Relaxed structures: Fm-3m Cu(100) on Fm-3m KF(100)

9 cells of Cu(100) on 4 of KF(100), with [01-1] along [011]; the film is strained by −1.5% and −1.5% in the plane and +1.9% along its normal. The learned potential PET-MAD placed the film on the substrate, for up to three pairs of terminations. DFT then relaxed up to 6 Å on each side of the interface, with the rest of the substrate held and the rest of the film rigid, and the same atoms of each slab alone.

The interface (Cu63F28K28), relaxed in r2SCAN+rVV10:
119
Lattice="7.4622 0 0 0 7.4622 0 0 0 43.2" pbc="T T F"
K 0 0 6.87
K 3.731 0 6.87
F 1.865 1.864 6.893
F 5.596 1.864 6.893
K 0 3.731 6.87
K 3.731 3.731 6.87
F 1.865 5.595 6.893
F 5.596 5.595 6.893
F 0.004 0.005 9.504
F 3.735 0.005 9.504
K 1.875 1.873 9.517
K 5.606 1.873 9.517
F 0.004 3.737 9.504
F 3.735 3.737 9.504
K 1.875 5.604 9.517
K 5.606 5.604 9.517
K 0 0 12.16
K 3.731 0 12.16
F 1.866 1.866 12.16
F 5.597 1.866 12.16
K 0 3.731 12.16
K 3.731 3.731 12.16
F 1.866 5.597 12.16
F 5.597 5.597 12.16
F 0 0 14.798
F 3.731 0 14.798
K 1.866 1.866 14.798
K 5.597 1.866 14.798
F 0 3.731 14.798
F 3.731 3.731 14.798
K 1.866 5.597 14.798
K 5.597 5.597 14.798
K 0 0 17.437
K 3.731 0 17.437
F 1.866 1.866 17.437
F 5.597 1.866 17.437
K 0 3.731 17.437
K 3.731 3.731 17.437
F 1.866 5.597 17.437
F 5.597 5.597 17.437
F 3.755 0 20.065
F 7.451 0 20.066
K 1.873 1.873 20.053
K 5.602 1.861 20.104
F 3.766 3.733 20.083
F 7.439 3.733 20.084
K 1.871 5.591 20.056
K 5.603 5.602 20.102
F 1.878 1.871 22.601
F 1.878 5.592 22.608
K 0.045 0.002 22.699
K 3.709 0 22.698
K 0.028 3.731 22.73
K 3.73 3.729 22.73
F 5.607 1.822 22.891
F 5.608 5.64 22.912
Cu 5.595 1.24 25.565
Cu 5.597 6.168 25.555
Cu 0.635 1.225 25.708
Cu 3.092 1.225 25.706
Cu 5.592 3.703 25.719
Cu 0.637 6.178 25.705
Cu 3.093 6.178 25.702
Cu 0.628 3.701 25.776
Cu 3.094 3.701 25.774
Cu 4.373 7.433 27.4
Cu 6.818 7.432 27.402
Cu 1.862 2.447 27.497
Cu 4.362 2.443 27.456
Cu 6.824 2.442 27.457
Cu 1.863 4.957 27.495
Cu 4.363 4.964 27.454
Cu 6.824 4.963 27.454
Cu 1.865 7.432 27.464
Cu 0.61 1.207 29.268
Cu 3.116 1.207 29.268
Cu 5.594 1.206 29.264
Cu 0.611 3.703 29.272
Cu 3.114 3.702 29.272
Cu 5.593 3.703 29.267
Cu 0.611 6.197 29.268
Cu 3.116 6.197 29.268
Cu 5.594 6.197 29.264
Cu 1.863 2.458 31.094
Cu 4.35 2.458 31.094
Cu 6.838 2.458 31.094
Cu 1.863 4.946 31.094
Cu 4.35 4.946 31.094
Cu 6.838 4.946 31.094
Cu 1.863 7.433 31.094
Cu 4.35 7.433 31.094
Cu 6.838 7.433 31.094
Cu 0.62 1.215 32.883
Cu 3.107 1.215 32.883
Cu 5.595 1.215 32.883
Cu 0.62 3.703 32.883
Cu 3.107 3.703 32.883
Cu 5.595 3.703 32.883
Cu 0.62 6.19 32.883
Cu 3.107 6.19 32.883
Cu 5.595 6.19 32.883
Cu 1.862 2.457 34.691
Cu 4.35 2.457 34.691
Cu 6.837 2.457 34.691
Cu 1.862 4.944 34.691
Cu 4.35 4.944 34.691
Cu 6.837 4.944 34.691
Cu 1.862 7.432 34.691
Cu 4.35 7.432 34.691
Cu 6.837 7.432 34.691
Cu 0.62 1.213 36.445
Cu 3.107 1.213 36.445
Cu 5.594 1.213 36.445
Cu 0.62 3.701 36.445
Cu 3.107 3.701 36.445
Cu 5.594 3.701 36.445
Cu 0.62 6.188 36.445
Cu 3.107 6.188 36.445
Cu 5.594 6.188 36.445

The strained slab of Fm-3m Cu(100) alone (Cu63), relaxed in r2SCAN+rVV10:
63
Lattice="7.4622 0 0 0 7.4622 0 0 0 24" pbc="T T F"
Cu 0.62 1.214 6.596
Cu 3.107 1.213 6.596
Cu 5.594 1.216 6.596
Cu 0.619 3.701 6.596
Cu 3.107 3.7 6.596
Cu 5.594 3.704 6.596
Cu 0.621 6.188 6.596
Cu 3.108 6.188 6.596
Cu 5.595 6.191 6.596
Cu 1.863 2.457 8.36
Cu 4.351 2.458 8.36
Cu 6.838 2.458 8.36
Cu 1.863 4.944 8.36
Cu 4.351 4.946 8.36
Cu 6.838 4.946 8.36
Cu 1.864 7.432 8.36
Cu 4.351 7.433 8.36
Cu 6.838 7.433 8.36
Cu 0.62 1.214 10.174
Cu 3.107 1.214 10.174
Cu 5.594 1.215 10.174
Cu 0.62 3.702 10.174
Cu 3.107 3.702 10.174
Cu 5.594 3.702 10.174
Cu 0.62 6.189 10.174
Cu 3.107 6.189 10.174
Cu 5.595 6.189 10.174
Cu 1.863 2.458 12.001
Cu 4.351 2.458 12.001
Cu 6.838 2.458 12.001
Cu 1.863 4.946 12.001
Cu 4.351 4.946 12.001
Cu 6.838 4.946 12.001
Cu 1.863 7.433 12.001
Cu 4.351 7.433 12.001
Cu 6.838 7.433 12.001
Cu 0.62 1.215 13.791
Cu 3.108 1.215 13.791
Cu 5.595 1.215 13.791
Cu 0.62 3.703 13.791
Cu 3.108 3.703 13.791
Cu 5.595 3.703 13.791
Cu 0.62 6.19 13.791
Cu 3.108 6.19 13.791
Cu 5.595 6.19 13.791
Cu 1.863 2.457 15.599
Cu 4.35 2.457 15.599
Cu 6.838 2.457 15.599
Cu 1.863 4.944 15.599
Cu 4.35 4.944 15.599
Cu 6.838 4.944 15.599
Cu 1.863 7.431 15.599
Cu 4.35 7.431 15.599
Cu 6.838 7.431 15.599
Cu 0.62 1.213 17.352
Cu 3.108 1.213 17.352
Cu 5.595 1.213 17.352
Cu 0.62 3.7 17.352
Cu 3.108 3.7 17.352
Cu 5.595 3.7 17.352
Cu 0.62 6.188 17.352
Cu 3.108 6.188 17.352
Cu 5.595 6.188 17.352
